Relaxed surfaces of Zr6PdZn (Pm-3)

Miller indices refer to the conventional cell with roughly a = 5.5 Å. A slab's termination, or an adsorbate's site, needn't be the most stable one. Unless it was free, the lattice is the bulk crystal's, which may come from another functional.

A (111) slab (6 Pd, 6 Zn and 36 Zr atoms, net moment 11.9 μB), relaxed in r2SCAN:
48
Lattice="7.7501 0 0 0 13.4236 0 0 0 24.4919" pbc="T T F"
Zn 7.715 13.422 7.875
Zr 4.607 0.247 8.382
Zr 1.806 2.522 8.383
Zr 5.173 3.609 8.396
Zr 0.648 7.162 8.408
Zr 5.885 9.4 8.41
Zr 1.295 10.602 8.375
Pd 0.01 4.518 9.224
Pd 3.865 11.145 9.273
Zr 2.987 5.044 9.808
Zr 5.788 6.775 9.798
Zr 2.897 8.301 9.814
Zr 1.906 0.114 9.942
Zr 6.676 1.623 9.958
Zr 6.893 11.701 9.971
Zn 3.838 2.244 10.601
Zn 0.037 8.94 10.625
Zr 0.959 2.849 11.442
Zr 5.772 4.526 11.431
Zr 0.999 6.168 11.447
Zr 4.838 9.436 11.451
Zr 1.973 11.156 11.451
Zr 4.834 12.849 11.456
Pd 0 0 12.246
Pd 3.875 6.712 12.246
Zr 2.916 0.575 13.036
Zr 5.778 2.267 13.041
Zr 2.912 3.987 13.041
Zr 6.751 7.256 13.045
Zr 6.791 10.574 13.05
Zr 1.978 8.898 13.061
Zn 7.713 4.484 13.867
Zn 3.912 11.18 13.891
Zr 0.857 1.723 14.521
Zr 1.074 11.801 14.534
Zr 5.844 13.31 14.55
Zr 4.853 5.123 14.678
Zr 1.962 6.649 14.694
Zr 4.763 8.379 14.684
Pd 3.885 2.278 15.219
Pd 7.74 8.906 15.267
Zr 6.456 2.822 16.117
Zr 1.865 4.024 16.082
Zr 7.102 6.262 16.084
Zr 2.577 9.815 16.096
Zr 5.944 10.901 16.109
Zr 3.143 13.177 16.109
Zn 0.035 0.002 16.617

A (111) slab with H added as an adsorbate (1 H, 6 Pd, 6 Zn and 36 Zr atoms, net moment 10.3 μB), relaxed in r2SCAN with the first 25 atoms held:
49
Lattice="7.7501 0 0 0 13.4236 0 0 0 24.4919" pbc="T T F"
Zn 7.715 13.422 6.625
Zr 4.607 0.247 7.132
Zr 1.806 2.522 7.133
Zr 5.173 3.609 7.146
Zr 1.295 10.602 7.125
Zr 0.648 7.162 7.158
Zr 5.885 9.4 7.16
Pd 0.01 4.518 7.974
Pd 3.865 11.145 8.023
Zr 5.788 6.775 8.548
Zr 2.987 5.044 8.558
Zr 2.897 8.301 8.564
Zr 1.906 0.114 8.692
Zr 6.676 1.623 8.708
Zr 6.893 11.701 8.721
Zn 3.838 2.244 9.351
Zn 0.037 8.94 9.375
Zr 0.959 2.849 10.192
Zr 5.772 4.526 10.181
Zr 0.999 6.168 10.197
Zr 4.838 9.436 10.201
Zr 1.973 11.156 10.201
Zr 4.834 12.849 10.206
Pd 0 0 10.996
Pd 3.875 6.712 10.996
Zr 2.922 0.577 11.782
Zr 5.772 2.267 11.8
Zr 2.913 3.982 11.794
Zr 6.751 7.258 11.805
Zr 1.975 8.904 11.808
Zr 6.795 10.576 11.791
Zn 7.71 4.484 12.596
Zn 3.915 11.179 12.64
Zr 0.862 1.727 13.266
Zr 1.079 11.81 13.278
Zr 5.846 13.307 13.291
Zr 4.832 5.126 13.436
Zr 4.758 8.374 13.442
Zr 1.964 6.661 13.452
Pd 3.878 2.29 13.973
Pd 7.741 8.898 14.017
Zr 1.796 4.044 14.847
Zr 7.119 6.172 14.833
Zr 2.573 9.819 14.842
Zr 5.958 10.897 14.846
Zr 6.488 2.877 14.885
Zr 3.145 13.205 14.852
Zn 0.034 0.015 15.363
H 7.679 4.37 15.865

A (111) slab with H added as an adsorbate (1 H, 6 Pd, 6 Zn and 36 Zr atoms, net moment 9.9 μB), relaxed in r2SCAN with the first 25 atoms held:
49
Lattice="7.7501 0 0 0 13.4236 0 0 0 24.4919" pbc="T T F"
Zn 7.715 13.422 6.625
Zr 4.607 0.247 7.132
Zr 1.806 2.522 7.133
Zr 5.173 3.609 7.146
Zr 1.295 10.602 7.125
Zr 0.648 7.162 7.158
Zr 5.885 9.4 7.16
Pd 0.01 4.518 7.974
Pd 3.865 11.145 8.023
Zr 5.788 6.775 8.548
Zr 2.987 5.044 8.558
Zr 2.897 8.301 8.564
Zr 1.906 0.114 8.692
Zr 6.676 1.623 8.708
Zr 6.893 11.701 8.721
Zn 3.838 2.244 9.351
Zn 0.037 8.94 9.375
Zr 0.959 2.849 10.192
Zr 5.772 4.526 10.181
Zr 0.999 6.168 10.197
Zr 4.838 9.436 10.201
Zr 1.973 11.156 10.201
Zr 4.834 12.849 10.206
Pd 0 0 10.996
Pd 3.875 6.712 10.996
Zr 2.916 0.589 11.78
Zr 5.782 2.261 11.79
Zr 2.917 3.989 11.788
Zr 6.778 7.26 11.79
Zr 1.977 8.905 11.826
Zr 6.782 10.581 11.806
Zn 7.713 4.483 12.618
Zn 3.914 11.177 12.662
Zr 1.079 11.829 13.25
Zr 0.853 1.724 13.272
Zr 5.822 13.309 13.303
Zr 4.845 5.134 13.431
Zr 4.741 8.368 13.434
Zr 1.96 6.65 13.462
Pd 3.88 2.292 13.972
Pd 0.002 8.905 14.01
Zr 1.856 4.022 14.836
Zr 7.104 6.264 14.817
Zr 6.449 2.819 14.867
Zr 2.531 9.846 14.884
Zr 6.012 10.851 14.881
Zr 3.125 13.221 14.861
H 4.542 9.373 15.258
Zn 0.03 13.395 15.358

A (111) slab with H added as an adsorbate (1 H, 6 Pd, 6 Zn and 36 Zr atoms, net moment 12 μB), relaxed in r2SCAN with the first 25 atoms held:
49
Lattice="7.7501 0 0 0 13.4236 0 0 0 24.4919" pbc="T T F"
Zn 7.715 13.422 6.625
Zr 4.607 0.247 7.132
Zr 1.806 2.522 7.133
Zr 5.173 3.609 7.146
Zr 1.295 10.602 7.125
Zr 0.648 7.162 7.158
Zr 5.885 9.4 7.16
Pd 0.01 4.518 7.974
Pd 3.865 11.145 8.023
Zr 5.788 6.775 8.548
Zr 2.987 5.044 8.558
Zr 2.897 8.301 8.564
Zr 1.906 0.114 8.692
Zr 6.676 1.623 8.708
Zr 6.893 11.701 8.721
Zn 3.838 2.244 9.351
Zn 0.037 8.94 9.375
Zr 0.959 2.849 10.192
Zr 5.772 4.526 10.181
Zr 0.999 6.168 10.197
Zr 4.838 9.436 10.201
Zr 1.973 11.156 10.201
Zr 4.834 12.849 10.206
Pd 0 0 10.996
Pd 3.875 6.712 10.996
Zr 2.926 0.576 11.782
Zr 5.783 2.262 11.781
Zr 2.926 4.002 11.799
Zr 6.721 7.253 11.8
Zr 1.977 8.892 11.81
Zr 6.794 10.575 11.79
Zn 7.707 4.475 12.601
Zn 3.918 11.181 12.641
Zr 0.852 1.715 13.245
Zr 1.072 11.81 13.259
Zr 5.839 13.306 13.299
Zr 4.844 5.162 13.502
Zr 1.993 6.637 13.463
Zr 4.721 8.37 13.464
Pd 3.898 2.287 13.957
Pd 7.721 8.896 13.989
H 3.851 6.735 14.448
Zr 1.81 3.955 14.837
Zr 7.171 6.193 14.824
Zr 2.535 9.881 14.844
Zr 6.451 2.785 14.886
Zr 5.979 10.911 14.867
Zr 3.133 13.205 14.86
Zn 0.055 13.419 15.361

A (111) slab with O added as an adsorbate (1 O, 6 Pd, 6 Zn and 36 Zr atoms, net moment 9.1 μB), relaxed in r2SCAN with the first 25 atoms held:
49
Lattice="7.7501 0 0 0 13.4236 0 0 0 24.4919" pbc="T T F"
Zn 7.715 13.422 6.625
Zr 4.607 0.247 7.132
Zr 1.806 2.522 7.133
Zr 5.173 3.609 7.146
Zr 1.295 10.602 7.125
Zr 0.648 7.162 7.158
Zr 5.885 9.4 7.16
Pd 0.01 4.518 7.974
Pd 3.865 11.145 8.023
Zr 5.788 6.775 8.548
Zr 2.987 5.044 8.558
Zr 2.897 8.301 8.564
Zr 1.906 0.114 8.692
Zr 6.676 1.623 8.708
Zr 6.893 11.701 8.721
Zn 3.838 2.244 9.351
Zn 0.037 8.94 9.375
Zr 0.959 2.849 10.192
Zr 5.772 4.526 10.181
Zr 0.999 6.168 10.197
Zr 4.838 9.436 10.201
Zr 1.973 11.156 10.201
Zr 4.834 12.849 10.206
Pd 0 0 10.996
Pd 3.875 6.712 10.996
Zr 2.917 0.584 11.821
Zr 5.782 2.263 11.769
Zr 2.915 3.98 11.783
Zr 6.754 7.261 11.776
Zr 1.959 8.906 11.836
Zr 6.785 10.597 11.816
Zn 7.713 4.486 12.613
Zn 3.892 11.175 12.581
Zr 0.853 1.725 13.279
Zr 1.062 11.794 13.301
Zr 5.836 13.336 13.293
Zr 4.856 5.134 13.425
Zr 1.978 6.635 13.433
Zr 4.776 8.396 13.399
Pd 3.892 2.261 13.969
Pd 7.713 8.932 13.999
Zr 6.442 2.819 14.849
Zr 1.872 4.012 14.828
Zr 7.107 6.296 14.799
Zr 2.647 9.854 14.94
Zr 5.757 10.96 14.967
Zr 3.175 13.021 14.968
Zn 0.021 13.403 15.369
O 3.885 11.265 15.841
